Relaxed structures from a DFT study of these cases:
- PCl3 adsorbed on amorphous Al2O3 with 7.2 OH per nm²
- the reaction PCl3 → PCl2(HO)* + Cl* (in which its P-Cl bond parts, with what it took from the surface in brackets) on amorphous Al2O3 with 7.2 OH per nm²
- the reaction O-H* + PCl3 → O-PCl2* + HCl on amorphous Al2O3 with 7.2 OH per nm²
- the reaction PCl3 → PCl2* + Cl* on amorphous Al2O3 with 7.2 OH per nm²

They can include metastable forms and reference structures, such as a clean host or a free molecule. Learned potentials proposed many of the starting structures, and made any amorphous part.

A slab (Al36Cl3H14O61P), relaxed in r2SCAN+rVV10 with the first 52 atoms held:
115
Lattice="10.3634 0 0 -0.0736 10.699 0 0 0 30" pbc="T T F"
H 0.559 4.656 6
H 9.607 0.713 6.198
H 5.632 10.403 6.731
O 0.467 5.129 6.828
O 9.748 10.666 6.761
H 9.216 6.821 7.071
O 5.081 10.394 7.52
H 5.85 3.325 7.611
H 1.074 0.032 7.696
O 8.667 6.339 7.703
O 9.895 2.857 7.856
O 7.309 9.059 7.923
O 7.394 1.112 8.008
O 5.21 2.731 8.013
O 2.407 3.369 8.13
Al 9.449 4.684 8.081
Al 1.776 5.05 8.104
O 2.843 6.349 8.106
Al 8.641 10.293 8.097
O 1.708 0.529 8.281
Al 1.059 2.227 8.485
Al 5.694 1.061 8.626
O 7.882 4.029 8.639
O 9.609 8.793 8.656
Al 8.473 2.212 8.85
Al 5.698 9.097 8.78
Al 8.071 7.672 8.858
O 3.776 9.044 9.201
Al 3.864 3.176 9.336
O 0.419 4.942 9.326
O 9.387 0.712 9.424
Al 3.141 7.388 9.432
O 4.031 1.361 9.509
O 6.329 7.542 9.528
Al 2.936 10.63 9.5
O 5.972 10.427 9.972
Al 6.879 4.149 10.114
O 0.801 2.328 10.245
O 5.134 4.168 10.174
Al 10.305 8.272 10.16
O 1.593 7.613 10.329
O 9.011 7.104 10.36
O 7.605 2.534 10.503
O 2.728 4.054 10.619
Al 0.226 0.58 10.739
O 4.096 6.629 10.674
Al 0.954 4.024 10.782
O 1.936 10.629 10.955
O 7.274 5.504 11.122
Al 5.875 6.843 11.183
O 9.971 9.604 11.252
Al 4.009 4.947 11.604
Al 5.891 10.122 11.642
Al 8.893 5.937 11.7
O 10.051 4.547 11.949
Al 8.021 1.815 12.085
Al 1.985 7.262 12.083
O 9.747 1.323 12.217
O 6.372 8.447 12.192
O 4.391 10.531 12.5
O 6.9 0.55 12.571
O 2.475 5.645 12.572
O 5.233 5.972 12.622
O 0.259 7.413 12.656
Al 2.556 10.387 12.687
O 4.515 3.567 12.763
Al 10.094 9.117 12.896
O 2.732 8.527 13.061
O 7.647 3.12 13.186
O 2.311 1.419 13.325
O 8.605 5.923 13.511
O 0.881 10.216 13.531
Al 0.41 1.196 13.714
Al 3.496 2.584 13.825
Al 6.016 3.334 13.772
Al 9.662 4.358 13.801
Al 7.061 8.504 13.872
O 8.812 8.614 13.961
Al 5.337 0.224 14.051
O 0.292 2.911 14.323
Al 2.263 5.349 14.318
Al 5.123 6.139 14.327
O 5.079 1.91 14.482
O 0.54 5.504 14.53
Al 9.952 7.032 14.46
H 1.228 3.246 14.652
O 2.622 3.729 14.794
O 6.484 7.144 14.806
O 6.624 9.992 14.784
O 6.045 4.711 14.912
O 3.486 6.565 14.883
Al 2.839 8.332 14.938
O 3.891 9.967 14.904
O 9.435 0.904 14.962
Al 7.634 5.63 15.095
O 0.97 8.037 15.164
O 8.651 4.137 15.351
Al 8.045 10.645 15.662
Al 9.16 2.508 15.835
O 8.849 6.735 15.943
H 3.912 10.072 15.875
H 0.824 8.377 16.056
O 7.614 1.561 16.355
H 8.57 7.582 16.35
O 2.959 8.631 16.69
H 6.832 1.821 16.846
O 8.493 9.404 16.789
O 10.222 2.527 17.21
H 2.954 7.911 17.319
P 2.341 1.647 17.441
H 8.926 9.648 17.609
Cl 4.375 1.029 17.717
H -0.024 3.361 17.669
Cl 2.54 3.48 18.369
Cl 1.522 0.51 18.937

A slab (Al36Cl3H14O61P), relaxed in r2SCAN+rVV10 with the first 52 atoms held:
115
Lattice="10.3634 0 0 -0.0736 10.699 0 0 0 30" pbc="T T F"
H 0.559 4.656 6
H 9.607 0.713 6.198
H 5.632 10.403 6.731
O 0.467 5.129 6.828
O 9.748 10.666 6.761
H 9.216 6.821 7.071
O 5.081 10.394 7.52
H 5.85 3.325 7.611
H 1.074 0.032 7.696
O 8.667 6.339 7.703
O 9.895 2.857 7.856
O 7.309 9.059 7.923
O 7.394 1.112 8.008
O 5.21 2.731 8.013
O 2.407 3.369 8.13
Al 9.449 4.684 8.081
Al 1.776 5.05 8.104
O 2.843 6.349 8.106
Al 8.641 10.293 8.097
O 1.708 0.529 8.281
Al 1.059 2.227 8.485
Al 5.694 1.061 8.626
O 7.882 4.029 8.639
O 9.609 8.793 8.656
Al 8.473 2.212 8.85
Al 5.698 9.097 8.78
Al 8.071 7.672 8.858
O 3.776 9.044 9.201
Al 3.864 3.176 9.336
O 0.419 4.942 9.326
O 9.387 0.712 9.424
Al 3.141 7.388 9.432
O 4.031 1.361 9.509
O 6.329 7.542 9.528
Al 2.936 10.63 9.5
O 5.972 10.427 9.972
Al 6.879 4.149 10.114
O 0.801 2.328 10.245
O 5.134 4.168 10.174
Al 10.305 8.272 10.16
O 1.593 7.613 10.329
O 9.011 7.104 10.36
O 7.605 2.534 10.503
O 2.728 4.054 10.619
Al 0.226 0.58 10.739
O 4.096 6.629 10.674
Al 0.954 4.024 10.782
O 1.936 10.629 10.955
O 7.274 5.504 11.122
Al 5.875 6.843 11.183
O 9.971 9.604 11.252
Al 4.009 4.947 11.604
Al 5.878 10.12 11.639
Al 8.894 5.929 11.706
O 10.067 4.551 11.96
Al 8.011 1.814 12.092
Al 1.991 7.28 12.077
O 9.732 1.31 12.218
O 6.367 8.452 12.195
O 4.381 10.55 12.495
O 6.875 0.551 12.579
O 2.474 5.655 12.56
O 5.234 5.973 12.617
O 0.282 7.434 12.669
Al 2.546 10.4 12.682
O 4.493 3.597 12.806
Al 10.102 9.138 12.902
O 2.748 8.533 13.061
O 7.614 3.115 13.181
O 2.296 1.443 13.285
O 8.624 5.932 13.512
O 0.892 10.236 13.533
Al 0.382 1.22 13.739
Al 3.51 2.538 13.797
Al 6.015 3.342 13.802
Al 9.694 4.35 13.834
Al 7.076 8.516 13.874
Al 5.368 0.228 14.033
O 8.824 8.612 13.955
Al 2.253 5.402 14.29
Al 5.143 6.149 14.32
O 0.211 2.889 14.389
O 5.068 1.906 14.489
O 0.553 5.522 14.55
Al 9.956 7.052 14.459
H 1.595 3.342 14.781
O 2.564 3.716 14.765
O 6.495 7.154 14.801
O 6.632 9.994 14.79
O 6.042 4.726 14.922
O 3.5 6.547 14.876
Al 2.863 8.337 14.93
O 3.93 9.952 14.899
O 9.437 0.845 14.99
Al 7.648 5.643 15.099
O 1.001 8.045 15.174
O 8.635 4.166 15.356
Al 8.021 10.669 15.705
Al 9.215 2.524 15.774
O 8.857 6.765 15.944
H 3.966 10.022 15.871
H 0.886 8.305 16.097
O 7.589 1.617 16.29
H 8.563 7.61 16.348
O 3.03 8.578 16.688
Cl 2.254 1.085 16.756
H 6.84 1.922 16.807
O 8.399 9.417 16.846
O 10.094 2.576 17.298
H 3.117 7.83 17.277
H 8.927 9.633 17.616
P 2.201 2.946 17.674
Cl 4.32 3.2 17.826
H 9.743 3.176 17.959
Cl 1.832 2.395 19.624

A slab (Al36Cl3H14O61P), relaxed in r2SCAN+rVV10 with the first 52 atoms held:
115
Lattice="10.3634 0 0 -0.0736 10.699 0 0 0 30" pbc="T T F"
H 0.559 4.656 6
H 9.607 0.713 6.198
H 5.632 10.403 6.731
O 0.467 5.129 6.828
O 9.748 10.666 6.761
H 9.216 6.821 7.071
O 5.081 10.394 7.52
H 5.85 3.325 7.611
H 1.074 0.032 7.696
O 8.667 6.339 7.703
O 9.895 2.857 7.856
O 7.309 9.059 7.923
O 7.394 1.112 8.008
O 5.21 2.731 8.013
O 2.407 3.369 8.13
Al 9.449 4.684 8.081
Al 1.776 5.05 8.104
O 2.843 6.349 8.106
Al 8.641 10.293 8.097
O 1.708 0.529 8.281
Al 1.059 2.227 8.485
Al 5.694 1.061 8.626
O 7.882 4.029 8.639
O 9.609 8.793 8.656
Al 8.473 2.212 8.85
Al 5.698 9.097 8.78
Al 8.071 7.672 8.858
O 3.776 9.044 9.201
Al 3.864 3.176 9.336
O 0.419 4.942 9.326
O 9.387 0.712 9.424
Al 3.141 7.388 9.432
O 4.031 1.361 9.509
O 6.329 7.542 9.528
Al 2.936 10.63 9.5
O 5.972 10.427 9.972
Al 6.879 4.149 10.114
O 0.801 2.328 10.245
O 5.134 4.168 10.174
Al 10.305 8.272 10.16
O 1.593 7.613 10.329
O 9.011 7.104 10.36
O 7.605 2.534 10.503
O 2.728 4.054 10.619
Al 0.226 0.58 10.739
O 4.096 6.629 10.674
Al 0.954 4.024 10.782
O 1.936 10.629 10.955
O 7.274 5.504 11.122
Al 5.875 6.843 11.183
O 9.971 9.604 11.252
Al 4.009 4.947 11.604
Al 5.887 10.12 11.64
Al 8.893 5.936 11.7
O 10.05 4.543 11.951
Al 8.021 1.815 12.087
Al 1.987 7.266 12.08
O 9.748 1.321 12.229
O 6.374 8.45 12.193
O 4.388 10.538 12.494
O 6.89 0.554 12.572
O 2.473 5.648 12.565
O 5.233 5.972 12.619
O 0.265 7.417 12.657
Al 2.553 10.395 12.683
O 4.515 3.565 12.768
Al 10.099 9.12 12.897
O 2.732 8.533 13.056
O 7.647 3.121 13.185
O 2.307 1.427 13.314
O 8.606 5.929 13.508
O 0.882 10.22 13.54
Al 0.408 1.198 13.735
Al 3.499 2.576 13.832
Al 6.017 3.335 13.775
Al 9.655 4.358 13.805
Al 7.067 8.508 13.874
Al 5.356 0.228 14.034
O 8.819 8.613 13.959
Al 2.259 5.357 14.307
Al 5.125 6.14 14.324
O 0.287 2.914 14.358
O 5.084 1.906 14.487
O 0.539 5.504 14.527
Al 9.955 7.036 14.459
H 1.228 3.256 14.657
O 2.623 3.738 14.783
O 6.483 7.149 14.806
O 6.637 9.998 14.782
O 6.049 4.717 14.905
O 3.488 6.562 14.874
Al 2.851 8.327 14.929
O 3.935 9.937 14.896
O 9.435 0.92 14.993
Al 7.633 5.64 15.093
O 0.983 8.034 15.166
O 8.639 4.148 15.345
Al 8.036 10.664 15.677
Al 9.143 2.527 15.861
O 8.85 6.744 15.942
H 3.96 10.009 15.868
H 0.85 8.348 16.07
O 7.573 1.582 16.337
H 8.567 7.59 16.346
O 2.99 8.609 16.686
Cl 2.369 1.148 16.801
H 6.781 1.861 16.803
O 8.468 9.417 16.802
O 10.094 2.605 17.317
H 3.038 7.87 17.291
P 2.339 3.062 17.598
H 8.934 9.646 17.608
Cl 4.436 3.361 17.69
H 9.844 3.276 17.954
Cl 2.018 2.609 19.591

A slab (Al36Cl3H14O61P), relaxed in r2SCAN+rVV10 with the first 52 atoms held:
115
Lattice="10.3634 0 0 -0.0736 10.699 0 0 0 30" pbc="T T F"
H 0.559 4.656 6
H 9.607 0.713 6.198
H 5.632 10.403 6.731
O 0.467 5.129 6.828
O 9.748 10.666 6.761
H 9.216 6.821 7.071
O 5.081 10.394 7.52
H 5.85 3.325 7.611
H 1.074 0.032 7.696
O 8.667 6.339 7.703
O 9.895 2.857 7.856
O 7.309 9.059 7.923
O 7.394 1.112 8.008
O 5.21 2.731 8.013
O 2.407 3.369 8.13
Al 9.449 4.684 8.081
Al 1.776 5.05 8.104
O 2.843 6.349 8.106
Al 8.641 10.293 8.097
O 1.708 0.529 8.281
Al 1.059 2.227 8.485
Al 5.694 1.061 8.626
O 7.882 4.029 8.639
O 9.609 8.793 8.656
Al 8.473 2.212 8.85
Al 5.698 9.097 8.78
Al 8.071 7.672 8.858
O 3.776 9.044 9.201
Al 3.864 3.176 9.336
O 0.419 4.942 9.326
O 9.387 0.712 9.424
Al 3.141 7.388 9.432
O 4.031 1.361 9.509
O 6.329 7.542 9.528
Al 2.936 10.63 9.5
O 5.972 10.427 9.972
Al 6.879 4.149 10.114
O 0.801 2.328 10.245
O 5.134 4.168 10.174
Al 10.305 8.272 10.16
O 1.593 7.613 10.329
O 9.011 7.104 10.36
O 7.605 2.534 10.503
O 2.728 4.054 10.619
Al 0.226 0.58 10.739
O 4.096 6.629 10.674
Al 0.954 4.024 10.782
O 1.936 10.629 10.955
O 7.274 5.504 11.122
Al 5.875 6.843 11.183
O 9.971 9.604 11.252
Al 4.009 4.947 11.604
Al 5.906 10.102 11.644
Al 8.888 5.929 11.704
O 10.052 4.544 11.942
Al 8.027 1.835 12.094
Al 1.989 7.261 12.065
O 9.745 1.312 12.212
O 6.402 8.445 12.217
O 4.407 10.52 12.532
O 6.871 0.578 12.587
O 2.483 5.653 12.565
O 5.228 5.986 12.627
O 0.308 7.467 12.682
Al 2.562 10.422 12.671
O 4.542 3.559 12.759
Al 10.103 9.141 12.896
O 2.761 8.55 13.004
O 7.673 3.133 13.206
O 2.324 1.436 13.33
O 8.649 5.997 13.478
O 0.898 10.233 13.551
Al 0.403 1.23 13.711
Al 3.514 2.602 13.837
Al 6.04 3.363 13.795
Al 9.573 4.42 13.835
Al 7.094 8.446 13.921
Al 5.448 0.269 13.996
O 8.846 8.674 14.005
O 0.264 2.952 14.307
Al 2.259 5.343 14.302
Al 5.175 6.131 14.337
Al 9.92 7.027 14.444
O 5.085 1.903 14.503
H 1.176 3.278 14.649
O 0.556 5.542 14.551
O 2.647 3.749 14.795
Al 2.833 8.314 14.801
O 6.636 9.981 14.796
O 9.426 0.925 14.927
O 6.013 4.695 14.942
O 3.484 6.604 14.857
O 6.47 7.156 14.905
O 3.85 9.866 14.989
O 1.038 8.116 15.254
O 8.649 4.15 15.411
H 0.637 8.91 15.635
Al 7.529 5.574 15.679
Al 8.077 10.645 15.653
Al 9.187 2.517 15.877
H 3.833 10.167 15.905
O 8.922 6.786 15.952
O 7.627 1.548 16.359
H 8.697 7.606 16.431
O 8.633 9.442 16.777
O 3.073 8.304 16.919
H 6.959 1.821 16.989
O 10.252 2.406 17.217
H 2.263 8.072 17.399
P 4.476 7.537 17.524
H 0.148 3.191 17.697
H 8.721 9.672 17.703
Cl 6.877 5.475 17.785
Cl 5.161 9.088 18.715
Cl 3.507 6.373 18.906

A slab (Al36Cl3H14O61P), relaxed in r2SCAN+rVV10 with the first 52 atoms held:
115
Lattice="10.3634 0 0 -0.0736 10.699 0 0 0 30" pbc="T T F"
H 0.559 4.656 6
H 9.607 0.713 6.198
H 5.632 10.403 6.731
O 0.467 5.129 6.828
O 9.748 10.666 6.761
H 9.216 6.821 7.071
O 5.081 10.394 7.52
H 5.85 3.325 7.611
H 1.074 0.032 7.696
O 8.667 6.339 7.703
O 9.895 2.857 7.856
O 7.309 9.059 7.923
O 7.394 1.112 8.008
O 5.21 2.731 8.013
O 2.407 3.369 8.13
Al 9.449 4.684 8.081
Al 1.776 5.05 8.104
O 2.843 6.349 8.106
Al 8.641 10.293 8.097
O 1.708 0.529 8.281
Al 1.059 2.227 8.485
Al 5.694 1.061 8.626
O 7.882 4.029 8.639
O 9.609 8.793 8.656
Al 8.473 2.212 8.85
Al 5.698 9.097 8.78
Al 8.071 7.672 8.858
O 3.776 9.044 9.201
Al 3.864 3.176 9.336
O 0.419 4.942 9.326
O 9.387 0.712 9.424
Al 3.141 7.388 9.432
O 4.031 1.361 9.509
O 6.329 7.542 9.528
Al 2.936 10.63 9.5
O 5.972 10.427 9.972
Al 6.879 4.149 10.114
O 0.801 2.328 10.245
O 5.134 4.168 10.174
Al 10.305 8.272 10.16
O 1.593 7.613 10.329
O 9.011 7.104 10.36
O 7.605 2.534 10.503
O 2.728 4.054 10.619
Al 0.226 0.58 10.739
O 4.096 6.629 10.674
Al 0.954 4.024 10.782
O 1.936 10.629 10.955
O 7.274 5.504 11.122
Al 5.875 6.843 11.183
O 9.971 9.604 11.252
Al 4.009 4.947 11.604
Al 5.874 10.115 11.635
Al 8.894 5.93 11.707
O 10.071 4.556 11.959
Al 8.003 1.817 12.094
Al 1.991 7.277 12.079
O 9.724 1.311 12.207
O 6.37 8.453 12.196
O 4.377 10.557 12.48
O 6.859 0.556 12.583
O 2.482 5.654 12.57
O 5.235 5.976 12.621
O 0.284 7.432 12.669
Al 2.548 10.402 12.679
O 4.487 3.604 12.819
Al 10.105 9.137 12.901
O 2.746 8.534 13.059
O 7.596 3.114 13.181
O 2.301 1.44 13.308
O 8.63 5.932 13.515
O 0.893 10.24 13.524
Al 0.376 1.226 13.725
Al 3.504 2.548 13.81
Al 6.009 3.344 13.82
Al 9.712 4.356 13.838
Al 7.08 8.518 13.876
Al 5.39 0.24 14.008
O 8.829 8.61 13.957
Al 2.264 5.401 14.301
Al 5.146 6.159 14.324
O 0.218 2.892 14.362
O 5.057 1.905 14.502
Al 9.958 7.056 14.462
O 0.566 5.533 14.558
O 2.582 3.721 14.811
O 6.502 7.156 14.804
O 6.641 9.998 14.787
H 1.624 3.345 14.853
O 6.037 4.731 14.935
O 3.501 6.563 14.888
Al 2.861 8.354 14.93
O 3.957 9.935 14.87
O 9.436 0.839 14.962
Al 7.656 5.637 15.103
O 1 8.06 15.179
O 8.651 4.166 15.356
Al 8.031 10.674 15.701
Al 9.234 2.516 15.777
H 4.073 10.001 15.836
O 8.862 6.765 15.948
H 0.833 8.412 16.061
O 7.601 1.615 16.281
H 8.567 7.607 16.353
O 3.035 8.634 16.697
O 8.41 9.423 16.848
H 6.99 1.876 16.977
O 10.145 2.469 17.248
H 3.021 7.895 17.306
Cl 2.363 1.21 17.541
H 8.908 9.656 17.633
H 10.331 3.283 17.713
P 4.207 0.415 17.897
Cl 5.205 2.12 18.595
Cl 3.839 10.136 19.669

A slab (Al36Cl3H14O61P), relaxed in r2SCAN+rVV10 with the first 52 atoms held:
115
Lattice="10.3634 0 0 -0.0736 10.699 0 0 0 30" pbc="T T F"
H 0.559 4.656 6
H 9.607 0.713 6.198
H 5.632 10.403 6.731
O 0.467 5.129 6.828
O 9.748 10.666 6.761
H 9.216 6.821 7.071
O 5.081 10.394 7.52
H 5.85 3.325 7.611
H 1.074 0.032 7.696
O 8.667 6.339 7.703
O 9.895 2.857 7.856
O 7.309 9.059 7.923
O 7.394 1.112 8.008
O 5.21 2.731 8.013
O 2.407 3.369 8.13
Al 9.449 4.684 8.081
Al 1.776 5.05 8.104
O 2.843 6.349 8.106
Al 8.641 10.293 8.097
O 1.708 0.529 8.281
Al 1.059 2.227 8.485
Al 5.694 1.061 8.626
O 7.882 4.029 8.639
O 9.609 8.793 8.656
Al 8.473 2.212 8.85
Al 5.698 9.097 8.78
Al 8.071 7.672 8.858
O 3.776 9.044 9.201
Al 3.864 3.176 9.336
O 0.419 4.942 9.326
O 9.387 0.712 9.424
Al 3.141 7.388 9.432
O 4.031 1.361 9.509
O 6.329 7.542 9.528
Al 2.936 10.63 9.5
O 5.972 10.427 9.972
Al 6.879 4.149 10.114
O 0.801 2.328 10.245
O 5.134 4.168 10.174
Al 10.305 8.272 10.16
O 1.593 7.613 10.329
O 9.011 7.104 10.36
O 7.605 2.534 10.503
O 2.728 4.054 10.619
Al 0.226 0.58 10.739
O 4.096 6.629 10.674
Al 0.954 4.024 10.782
O 1.936 10.629 10.955
O 7.274 5.504 11.122
Al 5.875 6.843 11.183
O 9.971 9.604 11.252
Al 4.009 4.947 11.604
Al 5.891 10.122 11.643
Al 8.889 5.937 11.711
O 10.05 4.545 11.953
Al 8.023 1.817 12.086
Al 1.99 7.265 12.081
O 9.749 1.328 12.213
O 6.372 8.448 12.195
O 4.391 10.531 12.503
O 6.891 0.559 12.574
O 2.477 5.647 12.567
O 5.233 5.973 12.617
O 0.263 7.416 12.654
Al 2.554 10.394 12.686
O 4.518 3.56 12.76
Al 10.096 9.121 12.896
O 2.737 8.531 13.061
O 7.655 3.124 13.187
O 2.311 1.425 13.327
O 8.602 5.922 13.529
O 0.882 10.221 13.53
Al 0.403 1.201 13.714
Al 3.498 2.587 13.831
Al 6.02 3.329 13.768
Al 9.646 4.352 13.811
Al 7.064 8.496 13.875
Al 5.347 0.23 14.045
O 8.814 8.62 13.957
Al 2.265 5.349 14.31
Al 5.131 6.14 14.319
O 0.294 2.91 14.351
Al 9.96 7.026 14.443
O 5.077 1.91 14.496
O 0.545 5.499 14.527
H 1.237 3.25 14.659
O 2.624 3.734 14.799
O 6.487 7.144 14.823
O 6.623 9.987 14.783
O 9.414 0.906 14.933
O 6.034 4.706 14.894
O 3.491 6.564 14.876
Al 2.848 8.331 14.932
O 3.892 9.979 14.913
Al 7.634 5.628 15.177
O 0.984 8.038 15.156
O 8.655 4.13 15.367
Al 8.047 10.645 15.651
Al 9.182 2.501 15.868
O 8.896 6.773 15.94
H 3.893 10.067 15.882
H 0.803 8.405 16.03
H 8.623 7.632 16.332
O 7.622 1.551 16.36
O 3 8.611 16.692
O 8.486 9.406 16.791
H 6.968 1.811 17.01
O 10.111 2.475 17.311
H 2.883 7.869 17.284
H 0.346 3.189 17.521
H 8.944 9.663 17.593
P 6.794 5.413 17.754
Cl 5.718 3.739 18.246
Cl 5.496 6.897 18.243
Cl 8.164 5.494 19.247

A slab (Al36Cl2H13O61P), relaxed in r2SCAN+rVV10 with the first 52 atoms held:
113
Lattice="10.3634 0 0 -0.0736 10.699 0 0 0 30" pbc="T T F"
H 0.559 4.656 6
H 9.607 0.713 6.198
H 5.632 10.403 6.731
O 0.467 5.129 6.828
O 9.748 10.666 6.761
H 9.216 6.821 7.071
O 5.081 10.394 7.52
H 5.85 3.325 7.611
H 1.074 0.032 7.696
O 8.667 6.339 7.703
O 9.895 2.857 7.856
O 7.309 9.059 7.923
O 7.394 1.112 8.008
O 5.21 2.731 8.013
O 2.407 3.369 8.13
Al 9.449 4.684 8.081
Al 1.776 5.05 8.104
O 2.843 6.349 8.106
Al 8.641 10.293 8.097
O 1.708 0.529 8.281
Al 1.059 2.227 8.485
Al 5.694 1.061 8.626
O 7.882 4.029 8.639
O 9.609 8.793 8.656
Al 8.473 2.212 8.85
Al 5.698 9.097 8.78
Al 8.071 7.672 8.858
O 3.776 9.044 9.201
Al 3.864 3.176 9.336
O 0.419 4.942 9.326
O 9.387 0.712 9.424
Al 3.141 7.388 9.432
O 4.031 1.361 9.509
O 6.329 7.542 9.528
Al 2.936 10.63 9.5
O 5.972 10.427 9.972
Al 6.879 4.149 10.114
O 0.801 2.328 10.245
O 5.134 4.168 10.174
Al 10.305 8.272 10.16
O 1.593 7.613 10.329
O 9.011 7.104 10.36
O 7.605 2.534 10.503
O 2.728 4.054 10.619
Al 0.226 0.58 10.739
O 4.096 6.629 10.674
Al 0.954 4.024 10.782
O 1.936 10.629 10.955
O 7.274 5.504 11.122
Al 5.875 6.843 11.183
O 9.971 9.604 11.252
Al 4.009 4.947 11.604
Al 5.875 10.12 11.64
Al 8.893 5.931 11.706
O 10.07 4.556 11.961
Al 8.008 1.81 12.092
Al 1.992 7.283 12.08
O 9.732 1.314 12.21
O 6.363 8.451 12.193
O 4.379 10.554 12.497
O 6.875 0.545 12.58
O 2.472 5.653 12.558
O 5.237 5.968 12.616
O 0.284 7.439 12.676
Al 2.546 10.402 12.685
O 4.48 3.602 12.817
Al 10.102 9.142 12.902
O 2.751 8.534 13.066
O 7.599 3.1 13.19
O 2.292 1.455 13.281
O 8.628 5.935 13.513
O 0.893 10.241 13.526
Al 0.388 1.226 13.728
Al 3.501 2.542 13.812
Al 6.003 3.347 13.805
Al 9.71 4.369 13.833
Al 7.072 8.519 13.869
Al 5.36 0.231 14.037
O 8.821 8.621 13.955
Al 2.258 5.404 14.288
Al 5.141 6.154 14.318
O 0.187 2.889 14.381
O 5.062 1.911 14.5
Al 9.96 7.064 14.471
O 0.562 5.534 14.558
O 2.585 3.729 14.806
O 6.495 7.155 14.795
O 6.62 9.992 14.792
O 9.405 0.836 14.944
H 1.647 3.348 14.886
O 6.036 4.729 14.93
O 3.499 6.548 14.868
Al 2.865 8.343 14.941
O 3.906 9.983 14.902
Al 7.648 5.65 15.099
O 0.999 8.064 15.188
O 8.632 4.169 15.351
Al 9.178 2.513 15.696
Al 8.029 10.635 15.696
O 8.855 6.767 15.941
H 3.934 10.055 15.874
H 0.841 8.413 16.076
O 7.633 1.592 16.328
H 8.57 7.612 16.356
Cl 2.047 1.013 16.67
O 3.102 8.563 16.683
O 8.42 9.379 16.82
H 6.989 1.873 16.979
O 10.097 2.635 17.227
H 3.06 7.826 17.289
H 8.949 9.62 17.587
P 0.86 2.081 18.105
Cl 10.327 0.371 19.029

A slab (Al36Cl3H14O61P), relaxed in r2SCAN+rVV10 with the first 52 atoms held:
115
Lattice="10.3634 0 0 -0.0736 10.699 0 0 0 30" pbc="T T F"
H 0.559 4.656 6
H 9.607 0.713 6.198
H 5.632 10.403 6.731
O 0.467 5.129 6.828
O 9.748 10.666 6.761
H 9.216 6.821 7.071
O 5.081 10.394 7.52
H 5.85 3.325 7.611
H 1.074 0.032 7.696
O 8.667 6.339 7.703
O 9.895 2.857 7.856
O 7.309 9.059 7.923
O 7.394 1.112 8.008
O 5.21 2.731 8.013
O 2.407 3.369 8.13
Al 9.449 4.684 8.081
Al 1.776 5.05 8.104
O 2.843 6.349 8.106
Al 8.641 10.293 8.097
O 1.708 0.529 8.281
Al 1.059 2.227 8.485
Al 5.694 1.061 8.626
O 7.882 4.029 8.639
O 9.609 8.793 8.656
Al 8.473 2.212 8.85
Al 5.698 9.097 8.78
Al 8.071 7.672 8.858
O 3.776 9.044 9.201
Al 3.864 3.176 9.336
O 0.419 4.942 9.326
O 9.387 0.712 9.424
Al 3.141 7.388 9.432
O 4.031 1.361 9.509
O 6.329 7.542 9.528
Al 2.936 10.63 9.5
O 5.972 10.427 9.972
Al 6.879 4.149 10.114
O 0.801 2.328 10.245
O 5.134 4.168 10.174
Al 10.305 8.272 10.16
O 1.593 7.613 10.329
O 9.011 7.104 10.36
O 7.605 2.534 10.503
O 2.728 4.054 10.619
Al 0.226 0.58 10.739
O 4.096 6.629 10.674
Al 0.954 4.024 10.782
O 1.936 10.629 10.955
O 7.274 5.504 11.122
Al 5.875 6.843 11.183
O 9.971 9.604 11.252
Al 4.009 4.947 11.604
Al 8.882 5.949 11.716
Al 5.939 10.115 11.655
O 10.028 4.539 11.942
Al 8.053 1.824 12.074
Al 1.981 7.261 12.074
O 9.773 1.345 12.189
O 6.412 8.424 12.214
O 4.405 10.494 12.488
O 6.956 0.544 12.584
O 2.463 5.64 12.551
O 5.231 5.979 12.621
O 4.525 3.545 12.737
O 0.258 7.449 12.651
Al 2.547 10.368 12.681
Al 10.072 9.136 12.913
O 2.745 8.515 13.048
O 7.71 3.128 13.201
O 2.29 1.426 13.276
O 8.617 5.998 13.527
O 0.879 10.22 13.534
Al 0.419 1.212 13.677
Al 6.032 3.269 13.743
Al 3.477 2.582 13.783
Al 9.568 4.392 13.797
Al 7.075 8.377 13.904
Al 5.239 0.166 14.069
O 8.823 8.641 14.067
Al 2.247 5.335 14.293
Al 5.146 6.075 14.331
O 5.027 1.865 14.448
O 0.231 2.899 14.406
Al 9.963 7.008 14.412
O 0.528 5.483 14.469
H 1.22 3.264 14.675
O 2.55 3.694 14.746
O 9.358 0.88 14.811
O 3.498 6.515 14.849
O 6.529 9.888 14.779
O 5.989 4.61 14.868
O 6.514 7.057 14.903
Al 2.853 8.274 14.914
O 3.768 10.011 14.897
O 1.009 7.997 15.139
Al 7.958 0.089 15.441
O 8.672 4.18 15.414
Al 7.45 5.505 15.553
Al 9.113 2.499 15.7
O 7.374 1.742 15.877
H 3.741 10.066 15.873
O 9.062 6.72 16.122
H 0.88 8.277 16.06
H 6.683 2.057 16.464
O 3.092 8.555 16.652
O 8.421 10.41 17.152
O 9.735 1.96 17.259
H 3.058 7.835 17.281
H 9.038 0.561 17.407
H 8.951 9.633 17.432
Cl 0.983 5.411 17.49
Cl 6.726 5.37 17.63
P 9.512 6.452 17.621
H 9.918 2.541 17.997
Cl 0.069 8.39 18.117
